Relaxed structures from a DFT study of interstitial Fe in ScAl7N8 (Cm)

They can include metastable forms and reference structures, such as a clean host or a free molecule. Learned potentials proposed many of the starting structures, and made any amorphous part.

A periodic cell (Al56FeN64Sc8, atomic moments summing to 2 μB), relaxed in r2SCAN:
129
Lattice="-10.0372 -6.3218 -0.0035 10.0372 -6.3218 0.0035 0.0141 -6.3218 10.9645" pbc="T T T"
Sc 0.026 -12.516 0.021
N -2.859 -9.485 0.046
Sc 0.03 -6.457 0.019
Al -5.007 -6.312 0.007
Al 5.03 -6.332 0.009
N -2.981 -3.163 0
Al 0.031 -3.163 0.022
N 2.002 -3.161 0.009
Al -0.918 -9.489 0.336
Al 2.624 -11.086 0.931
Al -7.48 -7.892 0.927
Al 2.626 -7.877 0.931
Al 7.572 -7.931 0.928
Al 2.559 -4.75 0.931
Al -2.464 -4.716 0.925
N -0.564 -4.692 0.95
N -0.566 -1.634 0.95
N -5.571 -7.823 0.985
N 4.497 -7.77 1.022
N -5.541 -4.874 1.018
N 4.468 -4.82 0.989
Al -2.671 -11.203 1.064
Al -2.668 -7.767 1.064
N -0.846 -11.091 1.193
N -0.844 -7.883 1.191
N 1.911 -11.041 2.715
N -8.097 -7.91 2.734
N 1.911 -7.926 2.715
Al 0.027 -4.735 2.723
N 1.941 -4.735 2.738
Al 0.026 -1.589 2.723
Al 0.003 -11.055 2.812
Al -5.058 -7.879 2.786
Al 0.004 -7.913 2.812
Al 5.079 -7.881 2.757
N 6.986 -7.885 2.767
Al -4.958 -4.764 2.753
N -3.052 -4.76 2.763
Al 4.979 -4.765 2.791
N -3.176 -11.093 2.859
N -3.175 -7.873 2.858
N -5.678 -6.299 3.548
N -0.607 -3.162 3.525
Al 2.487 -12.626 3.621
Al -7.483 -9.483 3.637
N -0.65 -9.484 3.596
Al 2.578 -9.483 3.628
Al 7.55 -9.484 3.642
Al 2.487 -6.341 3.621
N 4.359 -6.345 3.552
Al -2.428 -12.656 3.688
N -0.515 -12.662 3.702
N -5.58 -9.483 3.668
Al -2.541 -9.483 3.676
N 4.504 -9.483 3.655
Al -2.428 -6.31 3.688
N -0.516 -6.305 3.702
N -2.933 -12.654 5.501
Al 0.05 -12.651 5.527
N 1.992 -12.632 5.476
N -7.965 -9.484 5.458
Al -4.966 -9.483 5.499
N -3.017 -9.483 5.526
Sc 0.011 -9.482 5.513
N 2.077 -9.483 5.457
Al 5.06 -9.483 5.502
N 7.025 -9.483 5.504
Sc -5.003 -6.305 5.458
N -2.933 -6.312 5.5
Al 0.05 -6.314 5.527
N 1.992 -6.335 5.475
Sc 5.034 -6.34 5.462
Sc 0.001 -3.161 5.474
Al -2.446 -14.211 6.433
Al 2.584 -14.222 6.364
Al -7.453 -11.068 6.36
Al -2.434 -11.086 6.432
Al 7.593 -11.077 6.437
N -5.571 -10.984 6.433
Al 2.556 -11.046 6.413
N -5.571 -7.983 6.433
Al -2.434 -7.88 6.432
Al 2.556 -7.92 6.414
N -0.563 -14.136 6.484
N -0.555 -11.165 6.485
N 4.437 -10.965 6.463
N 4.438 -8.002 6.463
N -0.556 -7.799 6.487
N -0.562 -4.828 6.487
N -3.093 -14.227 8.233
Al 0.077 -14.181 8.23
N 2.016 -14.203 8.168
Al -9.957 -11.099 8.23
N -8.02 -11.091 8.163
Al -4.901 -11.083 8.178
N -3.018 -11.071 8.231
N 1.959 -11.075 8.231
Al 5.043 -11.052 8.217
N 6.944 -11.061 8.237
Al -4.902 -7.885 8.179
N -3.018 -7.895 8.231
N 1.959 -7.892 8.231
Al 5.043 -7.915 8.217
Al 0.045 -11.08 8.254
Al 0.045 -7.883 8.254
Al 2.784 -15.81 8.915
N -5.436 -9.484 8.915
N 4.42 -9.484 9.037
Al -2.516 -15.805 9.068
N -0.642 -15.802 9.081
Al -7.432 -12.642 9.117
N -5.522 -12.64 9.122
Al -2.481 -12.649 9.13
N -0.599 -12.647 9.05
Al 2.605 -12.648 9.12
N 4.516 -12.649 9.125
Al 7.557 -12.639 9.133
N -0.51 -9.482 9.145
Al 2.522 -9.484 9.12
N -0.598 -6.314 9.052
Al -2.44 -9.483 9.151
Fe 0.892 -15.777 10.125
N 2.569 -15.803 10.91
N -7.909 -12.646 10.949
Sc -4.98 -15.804 10.96
Sc 4.923 -15.805 10.958
N 6.965 -12.676 10.96
N -3.072 -12.615 10.957
N 2.132 -12.638 10.953

A periodic cell (Al56FeN64Sc8, charge -2), relaxed in r2SCAN:
129
Lattice="-10.0372 -6.3218 -0.0035 10.0372 -6.3218 0.0035 0.0141 -6.3218 10.9645" pbc="T T T"
Sc 0.001 -12.538 0.03
N -2.862 -9.502 0.039
Al -5.018 -6.318 0.005
Al 4.988 -6.323 0.004
Al 0.012 -3.209 0.025
N 1.988 -3.143 0.002
Al -0.763 -9.531 0.332
Al 2.591 -11.059 0.909
Al -7.497 -7.886 0.917
Al 2.569 -7.887 0.878
Al 7.549 -7.949 0.916
Al -2.436 -4.748 0.903
N -0.549 -4.746 0.93
Al 2.564 -4.721 0.923
Al -2.681 -11.188 1.046
N -5.595 -7.833 0.98
Al -2.659 -7.808 1.047
N 4.481 -7.757 1.022
N -5.563 -4.897 1.021
N 4.486 -4.784 0.991
N -0.582 -1.665 0.951
N -0.871 -11.144 1.21
N -0.886 -7.916 1.246
N 1.904 -11.042 2.718
N -8.105 -7.912 2.73
N 1.92 -7.919 2.728
Al 5.07 -7.881 2.74
Al -4.958 -4.771 2.736
Al 0.02 -4.756 2.693
N 1.944 -4.731 2.735
Al 0.015 -1.607 2.721
Al -0.003 -11.067 2.811
Al -5.068 -7.884 2.777
Al 0.012 -7.925 2.806
N 6.98 -7.892 2.766
N -3.052 -4.772 2.755
Al 4.982 -4.759 2.787
N -3.178 -11.096 2.862
N -3.195 -7.883 2.859
N -5.686 -6.304 3.543
N -0.606 -3.18 3.529
Al 2.48 -12.625 3.613
Al -7.497 -9.486 3.64
N -0.649 -9.5 3.607
Al 2.578 -9.479 3.616
N 4.507 -9.488 3.649
Al 7.551 -9.496 3.633
Al 2.488 -6.34 3.614
N 4.363 -6.34 3.551
Al -2.428 -12.661 3.683
N -0.516 -12.68 3.706
N -5.595 -9.484 3.669
Al -2.538 -9.486 3.669
Al -2.423 -6.324 3.674
N -0.512 -6.313 3.709
Sc -4.999 -6.302 5.447
N -2.932 -12.659 5.501
Al 0.049 -12.655 5.534
N 1.992 -12.631 5.467
N -7.969 -9.485 5.461
Al -4.971 -9.486 5.494
N -3.024 -9.487 5.52
Sc 0.012 -9.48 5.513
N 2.081 -9.483 5.452
Al 5.061 -9.484 5.496
N 7.026 -9.483 5.501
Sc 10.031 -9.481 5.492
N -2.931 -6.313 5.494
Al 0.046 -6.313 5.528
N 1.988 -6.337 5.471
Sc 5.037 -6.345 5.459
Al -2.429 -14.212 6.448
Al 2.585 -14.221 6.371
Al -7.465 -11.072 6.366
Al -2.434 -11.087 6.431
Al 7.601 -11.078 6.438
N -5.581 -10.993 6.417
Al 2.556 -11.048 6.408
N -5.565 -7.978 6.409
Al -2.439 -7.883 6.429
Al 2.553 -7.92 6.41
N -0.551 -14.131 6.495
N -0.558 -11.157 6.473
N 4.438 -10.963 6.454
N 4.434 -8.004 6.459
N -0.561 -7.799 6.488
N -0.558 -4.835 6.488
N -3.11 -14.228 8.233
N 2.048 -14.189 8.155
N -8.037 -11.113 8.157
Al -4.917 -11.078 8.171
N -3.038 -11.072 8.22
N 1.952 -11.066 8.214
N 6.94 -11.056 8.226
Al 5.047 -11.049 8.209
Al -4.917 -7.896 8.168
N -3.025 -7.895 8.224
N 1.949 -7.894 8.226
Al 5.037 -7.913 8.216
Al 0.074 -14.192 8.295
Al -9.963 -11.057 8.259
Al 0.031 -11.079 8.255
Al 0.031 -7.874 8.259
Al 2.736 -15.842 8.943
N -5.458 -9.489 8.882
N -0.643 -15.823 9.05
N -0.638 -12.608 9.017
N 4.404 -9.484 9.021
Al -2.476 -15.804 9.075
Al -7.45 -12.64 9.119
N -5.541 -12.641 9.115
Al -2.485 -12.646 9.135
Al 2.62 -12.645 9.105
N 4.533 -12.644 9.098
Al 7.541 -12.633 9.136
Al -2.454 -9.489 9.15
N -0.52 -9.473 9.138
Al 2.51 -9.486 9.117
N -0.608 -6.304 9.054
Fe 0.948 -15.366 10.17
Sc -4.967 -15.792 10.938
N 2.644 -15.821 10.875
Sc 4.858 -15.81 10.947
Sc 0.15 -13.001 10.91
N -7.935 -12.644 10.949
N 2.236 -12.563 10.93
N 6.942 -12.682 10.959
N -3.099 -12.639 10.955
N -2.975 -9.506 10.957

A periodic cell (Al56FeN64Sc8, charge -1, atomic moments summing to 1.2 μB), relaxed in r2SCAN:
129
Lattice="-10.0372 -6.3218 -0.0035 10.0372 -6.3218 0.0035 0.0141 -6.3218 10.9645" pbc="T T T"
Sc 0.025 -12.471 0.017
N -2.812 -9.48 0.046
Al -5.012 -6.319 0.009
Al 5.022 -6.326 0.014
N -2.979 -3.166 0.004
Al 0.026 -3.174 0.026
N 1.986 -3.16 0.008
Al -0.758 -9.461 0.452
Al 2.615 -11.075 0.922
Al -7.486 -7.898 0.922
Al 2.593 -7.905 0.912
Al 7.579 -7.927 0.923
Al -2.446 -4.729 0.917
N -0.553 -4.716 0.937
Al 2.554 -4.748 0.924
N -0.56 -1.627 0.942
N -5.577 -7.84 0.981
N 4.487 -7.764 1.022
N -5.544 -4.885 1.023
N 4.465 -4.802 0.985
Al -2.647 -11.176 1.057
Al -2.668 -7.781 1.067
N -0.846 -11.107 1.249
N -0.882 -7.839 1.288
N 1.919 -11.04 2.727
N -8.095 -7.911 2.736
N 1.919 -7.929 2.73
Al 5.081 -7.879 2.749
Al 0.024 -4.744 2.71
N 1.942 -4.737 2.738
Al 0.025 -1.59 2.716
Al 0.014 -11.062 2.842
Al -5.068 -7.888 2.787
N 6.989 -7.884 2.765
Al -4.952 -4.769 2.75
N -3.046 -4.766 2.761
Al 4.979 -4.758 2.785
N -3.179 -11.086 2.857
N -3.195 -7.88 2.869
Al 0.014 -7.901 2.851
N -5.677 -6.304 3.549
N 4.366 -6.341 3.549
N -0.603 -3.165 3.519
Al 2.491 -12.628 3.623
Al -7.496 -9.487 3.645
N -0.645 -9.486 3.62
Al 2.588 -9.484 3.633
Al 7.555 -9.487 3.636
Al 2.494 -6.34 3.619
Al -2.428 -12.651 3.684
N -0.512 -12.669 3.709
N -5.594 -9.486 3.678
Al -2.54 -9.482 3.683
N 4.514 -9.485 3.657
Al -2.425 -6.319 3.687
N -0.51 -6.297 3.722
N -2.943 -12.648 5.497
Al 0.054 -12.64 5.521
N 1.998 -12.631 5.481
Sc 5.029 -12.629 5.465
N -7.977 -9.485 5.467
Al -4.974 -9.484 5.504
N -3.026 -9.482 5.533
Sc 0.019 -9.479 5.528
N 2.088 -9.484 5.465
Al 5.07 -9.484 5.505
N 7.033 -9.483 5.503
Sc 10.023 -9.483 5.484
N -2.941 -6.315 5.501
Al 0.057 -6.321 5.527
N 2.002 -6.34 5.479
Sc 5.027 -6.339 5.464
Al -2.444 -14.203 6.434
Al 2.576 -14.228 6.38
Al -7.461 -11.066 6.373
Al -2.435 -11.085 6.431
Al 7.598 -11.082 6.44
N -5.579 -10.986 6.435
Al 2.563 -11.046 6.422
N -5.579 -7.982 6.435
Al -2.434 -7.878 6.433
Al 2.564 -7.922 6.423
N -0.567 -14.11 6.451
N -0.557 -11.159 6.485
N 4.445 -10.963 6.468
N 4.444 -8.005 6.468
N -0.556 -7.8 6.492
N -0.561 -4.85 6.459
N -3.094 -14.228 8.234
Al 0.06 -14.169 8.205
N 2.012 -14.209 8.185
Al -9.963 -11.09 8.207
N -8.026 -11.094 8.177
Al -4.902 -11.081 8.178
N -3.023 -11.07 8.228
N 1.956 -11.074 8.232
N 6.947 -11.053 8.24
Al 5.052 -11.049 8.223
Al -4.902 -7.886 8.179
N -3.019 -7.891 8.232
N 1.956 -7.894 8.236
Al 5.049 -7.917 8.224
Al 0.037 -11.077 8.26
Al 0.037 -7.877 8.264
N -0.609 -15.802 8.89
Al 2.785 -15.827 8.944
N -5.429 -9.484 8.905
N -0.615 -12.635 9.033
N 4.413 -9.483 9.041
N -0.602 -6.306 9.046
Al -2.446 -15.799 9.073
Al 2.606 -12.65 9.125
Al -7.436 -12.642 9.124
N -5.526 -12.64 9.121
Al -2.485 -12.649 9.131
N 4.519 -12.648 9.121
Al 7.556 -12.631 9.135
N -0.517 -9.478 9.144
Al 2.52 -9.485 9.129
Al -2.447 -9.482 9.154
Fe 0.868 -15.673 10.091
Sc -4.942 -15.805 10.949
N 2.6 -15.821 10.877
Sc 4.897 -15.807 10.959
Sc 0.06 -12.881 10.958
N 6.965 -12.664 10.964
N -7.911 -12.649 10.955
N -3.082 -12.625 10.956
N 2.148 -12.631 10.952

A periodic cell (Al56FeN64Sc8, charge +1, atomic moments summing to 2.9 μB), relaxed in r2SCAN:
129
Lattice="-10.0372 -6.3218 -0.0035 10.0372 -6.3218 0.0035 0.0141 -6.3218 10.9645" pbc="T T T"
Al 0.016 -9.482 0.03
N 1.972 -9.482 0.021
Sc 4.993 -9.482 0.004
N -7.999 -6.325 0.007
N -3.054 -6.319 0.015
Sc -0.035 -6.322 0.002
N 2.039 -6.317 0.01
N 6.983 -6.324 0.019
Sc 10.002 -6.32 0.005
N -2.975 -3.161 0.003
Al 0.012 -3.16 0.039
N 1.971 -3.161 0.031
Sc 4.991 -3.16 0.028
Al -4.999 -6.31 0.054
Al 5.039 -6.333 0.057
Al 2.533 -11.086 0.934
Al -2.493 -11.047 0.942
Al -2.493 -7.917 0.942
Al 2.533 -7.878 0.934
Al -2.481 -4.722 0.95
N -0.614 -10.965 0.981
N -0.614 -7.999 0.981
Al -7.498 -7.885 0.952
Al 7.557 -7.921 0.953
N -5.614 -7.801 1
N 4.414 -7.812 1.002
N -5.623 -4.831 0.998
Al 2.54 -4.757 0.956
N 4.424 -4.842 1.003
N -0.6 -4.653 0.985
N -0.6 -1.668 0.985
Al -0.011 -11.058 2.734
N 1.891 -11.075 2.732
Al -9.992 -7.916 2.732
Al -0.011 -7.906 2.734
N 1.892 -7.89 2.732
Al -4.996 -4.76 2.749
Al 0.045 -4.728 2.736
Al -5.002 -11.081 2.764
N -3.089 -11.077 2.756
N -8.092 -7.907 2.755
Al -5.002 -7.883 2.764
N -3.089 -7.887 2.756
Al 5.041 -7.883 2.752
N 6.944 -7.901 2.769
N -3.094 -4.742 2.765
N 1.945 -4.736 2.759
Al 2.477 -9.483 3.504
N -0.572 -3.161 3.493
Al -2.444 -12.647 3.648
Al 2.508 -12.646 3.64
Al -2.52 -9.482 3.644
N -0.622 -9.482 3.556
N 4.386 -9.483 3.582
Al 7.586 -9.483 3.636
N -5.646 -6.31 3.569
Al -2.443 -6.318 3.648
Al 2.508 -6.32 3.64
N 4.392 -6.333 3.573
N -0.531 -12.648 3.657
Al -7.487 -9.482 3.667
N -5.559 -9.482 3.667
N -0.531 -6.317 3.657
Al 4.201 -9.483 5.418
N -2.92 -12.617 5.475
Al 0.053 -12.622 5.492
N 1.981 -12.647 5.489
Sc 5.04 -12.621 5.501
N -8.021 -9.483 5.48
Al -5.001 -9.483 5.507
N -3.04 -9.483 5.494
Sc 0.067 -9.483 5.462
N 2.22 -9.483 5.462
N 7.482 -9.483 5.509
Sc 9.921 -9.483 5.485
N -2.92 -6.348 5.475
Al 0.053 -6.343 5.492
N 1.982 -6.319 5.489
Sc 5.039 -6.345 5.502
Al 2.528 -14.255 6.422
Al -2.321 -14.124 6.396
Al 7.716 -11.163 6.399
Al -2.452 -11.052 6.42
Al -7.509 -11.032 6.419
Al -2.452 -7.913 6.42
N -0.48 -14.066 6.5
N -0.551 -11.121 6.462
Al 2.476 -11.142 6.495
N -5.611 -10.983 6.459
N 4.356 -10.989 6.532
N -5.611 -7.982 6.459
N 4.356 -7.977 6.532
N -0.551 -7.844 6.462
Al 2.477 -7.824 6.496
N -0.48 -4.899 6.5
Fe 5.997 -9.482 6.878
N -3.104 -14.241 8.213
Al -9.976 -11.09 8.248
Al -0.001 -11.08 8.249
Al -4.993 -11.03 8.22
N -3.08 -11.047 8.23
N 6.933 -11.047 8.216
Al -4.993 -7.935 8.22
N -3.08 -7.919 8.229
Al -0.001 -7.885 8.249
Al -5.061 -14.167 8.312
Al 0.061 -14.196 8.252
N 1.956 -14.211 8.255
N -8.081 -11.075 8.251
N 1.91 -11.086 8.279
Al 4.977 -11.119 8.314
N 1.91 -7.878 8.28
N -0.648 -12.647 9.032
N -5.641 -9.482 9.028
N 4.379 -9.483 9.044
N -0.648 -6.318 9.032
N -0.52 -15.804 9.139
Al 2.517 -15.804 9.132
Al 7.512 -12.651 9.127
Al -2.525 -12.636 9.124
Al -2.449 -9.483 9.148
Al 2.481 -9.482 9.15
Al -2.423 -15.805 9.156
Al 2.563 -12.665 9.171
N 4.477 -12.684 9.182
Al -7.475 -12.621 9.167
N -5.561 -12.602 9.179
N -0.533 -9.482 9.155
N -2.966 -15.804 10.957

A periodic cell (Al56FeN64Sc8, charge +3, atomic moments summing to 1 μB), relaxed in r2SCAN:
129
Lattice="-10.0372 -6.3218 -0.0035 10.0372 -6.3218 0.0035 0.0141 -6.3218 10.9645" pbc="T T T"
N -2.95 -9.483 0.005
Al 0.045 -9.483 0.021
N 2.005 -9.483 0.024
Al -5.065 -6.37 0.001
N -7.999 -6.335 0.012
Sc -0.027 -6.289 0.022
N 2.037 -6.309 0.015
Al 4.973 -6.274 0.005
N 1.957 -3.161 0.025
Sc 5.019 -3.161 0.003
Sc -0.026 -0.033 0.022
N -2.935 -3.161 0.1
Al 7.361 -7.716 0.847
Al -2.677 -4.928 0.844
Al 2.542 -11.084 0.949
Al 2.541 -7.882 0.949
Al -2.459 -11.007 0.952
N -0.569 -10.987 0.985
Al -2.459 -7.959 0.953
N -0.569 -7.979 0.984
Al -7.486 -7.896 0.954
N -5.626 -7.829 1.003
N 4.454 -7.792 0.982
N -5.583 -4.851 0.979
N 4.411 -4.815 1.006
Al 2.551 -4.748 0.957
N -0.701 -4.572 1.045
N -0.702 -1.75 1.044
Fe -1.743 -3.161 1.845
N 6.996 -7.941 2.731
Al -5.028 -4.76 2.747
N -3.042 -4.703 2.728
Al 0.071 -14.164 2.807
Al -4.986 -11.075 2.753
N -3.075 -11.085 2.756
Al 0.048 -11.028 2.754
N 1.958 -11.048 2.764
N -8.106 -7.917 2.766
Al -4.986 -7.89 2.753
N -3.075 -7.881 2.756
Al 0.048 -7.938 2.753
N 1.958 -7.919 2.764
Al 5.009 -7.884 2.751
Al 0.071 -4.802 2.807
N 1.931 -4.728 2.769
N -0.625 -9.483 3.548
N -5.628 -6.319 3.546
N 4.41 -6.325 3.55
N -0.734 -3.161 3.475
Al -2.424 -12.616 3.683
N -0.521 -12.625 3.678
Al 2.521 -12.633 3.661
Al -7.442 -9.483 3.673
N -5.539 -9.483 3.669
Al -2.51 -9.483 3.655
Al 2.58 -9.483 3.675
N 4.537 -9.483 3.684
Al -2.424 -6.35 3.683
N -0.521 -6.341 3.678
Al 2.521 -6.333 3.661
Al 7.297 -9.483 3.868
N -2.956 -12.655 5.486
Al 0.04 -12.642 5.538
N 1.983 -12.648 5.503
Sc 5.002 -12.647 5.501
N -8.006 -9.483 5.475
Al -4.984 -9.483 5.52
N -3.031 -9.483 5.507
Sc -0.01 -9.483 5.493
N 2.069 -9.483 5.489
Sc 10.009 -9.483 5.467
N -2.956 -6.31 5.486
Al 0.04 -6.324 5.538
N 1.983 -6.318 5.503
Sc 5.002 -6.319 5.501
Al 4.973 -9.483 5.584
N 6.94 -9.482 5.626
Al 2.543 -14.242 6.436
Al -2.475 -11.075 6.437
Al 2.533 -11.056 6.443
Al -7.494 -11.045 6.433
Al -2.475 -7.89 6.437
Al 2.533 -7.909 6.443
Al -2.474 -14.194 6.472
N -0.588 -14.148 6.475
N -0.594 -11.162 6.483
Al 7.563 -11.093 6.476
N -5.609 -10.965 6.474
N 4.408 -10.986 6.496
N -5.609 -8.001 6.473
N 4.408 -7.979 6.495
N -0.594 -7.804 6.484
N -0.588 -4.817 6.474
N -3.093 -14.245 8.25
Al 0.032 -14.216 8.245
N 1.932 -14.211 8.244
Al -10.004 -11.071 8.241
N -8.105 -11.077 8.241
Al 0.026 -11.093 8.231
Al -5.005 -11.05 8.232
Al 5.034 -11.044 8.245
Al -5.005 -7.916 8.232
Al 0.025 -7.872 8.232
Al 5.034 -7.921 8.245
N -3.087 -11.05 8.265
N 1.92 -11.075 8.252
N 6.944 -11.043 8.253
N -3.087 -7.916 8.265
N 1.92 -7.891 8.252
N -5.645 -9.483 9.03
N 4.385 -9.483 9.046
Al -2.436 -15.805 9.147
Al 2.503 -15.805 9.119
Al -2.518 -12.67 9.098
Al -7.479 -12.645 9.133
N -5.567 -12.646 9.141
N -0.63 -12.649 9.061
Al 2.558 -12.643 9.137
N 4.47 -12.641 9.144
Al 7.519 -12.618 9.101
Al -2.433 -9.483 9.129
N -0.535 -9.483 9.147
Al 2.511 -9.483 9.115
N -0.63 -6.316 9.061
N -0.521 -15.805 9.155
N -3.089 -12.756 10.93
N 6.948 -12.532 10.934
Al 0.089 -9.483 10.911
Sc 4.97 -15.805 10.955

A periodic cell (Al28FeN32Sc4, atomic moments summing to 2 μB), relaxed in r2SCAN:
65
Lattice="-5.0116 6.3218 5.4805 5.0116 6.3218 -5.4805 -5.0257 6.3218 -5.484" pbc="T T T"
Al 0.028 11.059 -8.211
N -0.665 9.54 -7.426
Al -2.593 9.559 -7.35
N -0.531 12.648 -7.299
Al -2.442 12.657 -7.308
Al -2.518 15.794 -7.329
Fe -1.262 7.886 -6.372
N -2.949 6.342 -5.5
N 2.021 6.325 -5.471
Al -5.018 9.482 -5.466
N -3.082 9.51 -5.458
Sc 0.12 9.529 -5.456
N 2.18 9.477 -5.497
Sc -5.015 12.652 -5.469
N -2.949 12.658 -5.49
N -3.026 15.82 -5.47
Al 0.104 6.334 -5.437
Al -4.978 15.815 -5.447
Al -2.455 14.219 -4.555
Al 2.585 7.913 -4.534
N -5.573 7.985 -4.484
N -5.589 10.968 -4.502
Al -2.465 11.083 -4.548
N -0.602 11.185 -4.492
N -5.591 14.333 -4.489
N -5.594 17.302 -4.491
N -0.623 7.849 -4.422
Al -2.546 7.927 -4.441
Al -4.966 11.011 -2.754
N -3.066 4.738 -2.727
Al 0.019 4.788 -2.741
N 1.918 4.802 -2.746
Al -5.001 7.913 -2.714
N -3.105 7.921 -2.662
Al 0.028 7.895 -2.709
N 1.943 7.891 -2.73
N -3.058 11.041 -2.724
Al -0.002 11.072 -2.746
N -3.043 14.246 -2.741
Al -4.928 14.254 -2.747
N -0.629 6.33 -1.916
N -5.653 9.472 -1.944
Al -7.523 12.548 -1.904
N -5.557 12.545 -1.903
Al -2.495 12.645 -1.855
N -0.613 12.65 -1.948
Al -2.402 3.167 -1.846
N -0.492 3.17 -1.849
Al -2.507 6.322 -1.819
Al -2.429 9.49 -1.801
N -0.521 9.492 -1.801
Al -4.984 6.332 0.03
N -3.023 6.318 0.029
Sc -5.018 9.509 -0.01
N -2.943 9.496 0.012
Al -2.428 4.726 0.933
Al -2.449 7.927 0.944
Al -7.465 11.098 0.934
Al -2.443 11.056 0.944
N -5.591 7.83 0.97
N -5.587 11.185 0.983
N -3.112 4.7 2.714
Al -4.981 7.888 2.728
N -3.079 7.885 2.738
Sc -5.008 6.322 5.472

A periodic cell (Al28FeN32Sc4, atomic moments summing to 2.1 μB), relaxed in r2SCAN:
65
Lattice="-5.0116 6.3218 5.4805 5.0116 6.3218 -5.4805 -5.0257 6.3218 -5.484" pbc="T T T"
Al -0.01 11.048 -8.174
N -0.614 9.455 -7.383
Al -2.502 9.456 -7.291
Al -2.435 12.638 -7.295
N -0.526 12.637 -7.298
Al 0.055 6.327 -5.462
N 1.971 6.327 -5.478
Al -4.986 9.455 -5.455
N -3.035 9.455 -5.452
Sc 0.03 9.455 -5.458
N 2.098 9.457 -5.483
N -2.886 12.616 -5.485
Sc -4.971 12.741 -5.449
Sc -4.969 18.809 -5.448
Al -2.45 7.861 -4.562
Al -2.451 11.05 -4.562
N -0.575 7.787 -4.502
N -5.58 7.919 -4.545
Al 2.582 7.89 -4.549
N -5.581 10.989 -4.545
N -0.576 11.123 -4.502
Al -2.301 14.118 -4.545
N -5.768 14.3 -4.419
Fe -4.133 15.784 -4.371
N -5.772 17.256 -4.416
N -3.102 7.834 -2.777
Al -4.982 7.862 -2.788
Al -4.982 11.048 -2.788
N -3.103 11.078 -2.777
N -3.059 4.701 -2.742
N 1.936 4.736 -2.652
Al 0.053 4.751 -2.66
Al 0.024 7.869 -2.742
N 1.95 7.881 -2.722
Al 0.023 11.041 -2.742
Al -5.02 14.185 -2.696
N -3.059 14.209 -2.743
N -5.536 9.455 -2.035
Al -2.616 9.456 -1.988
N -0.706 9.455 -1.99
N -0.616 6.326 -1.895
N -0.616 12.584 -1.894
Al -2.418 3.133 -1.826
N -0.515 3.133 -1.818
Al -2.495 6.296 -1.838
Al -7.439 9.454 -1.842
Al -7.446 12.595 -1.817
N -5.537 12.597 -1.819
Al -2.495 12.614 -1.836
N -2.874 9.454 -0.055
Al -0.852 9.457 -0.143
Al -4.956 6.262 0.02
N -3.039 6.262 0.001
N -7.405 9.454 0.033
Sc -5.155 9.455 -0.011
N -7.894 12.617 -0.006
Al -2.431 4.701 0.933
Al -7.313 11.115 0.935
N -5.432 7.72 1.043
Al -2.617 7.826 0.999
Al -2.619 11.084 0.998
N -5.432 11.191 1.043
N -3.063 4.705 2.759
Al -4.96 7.837 2.821
N -3.076 7.854 2.828
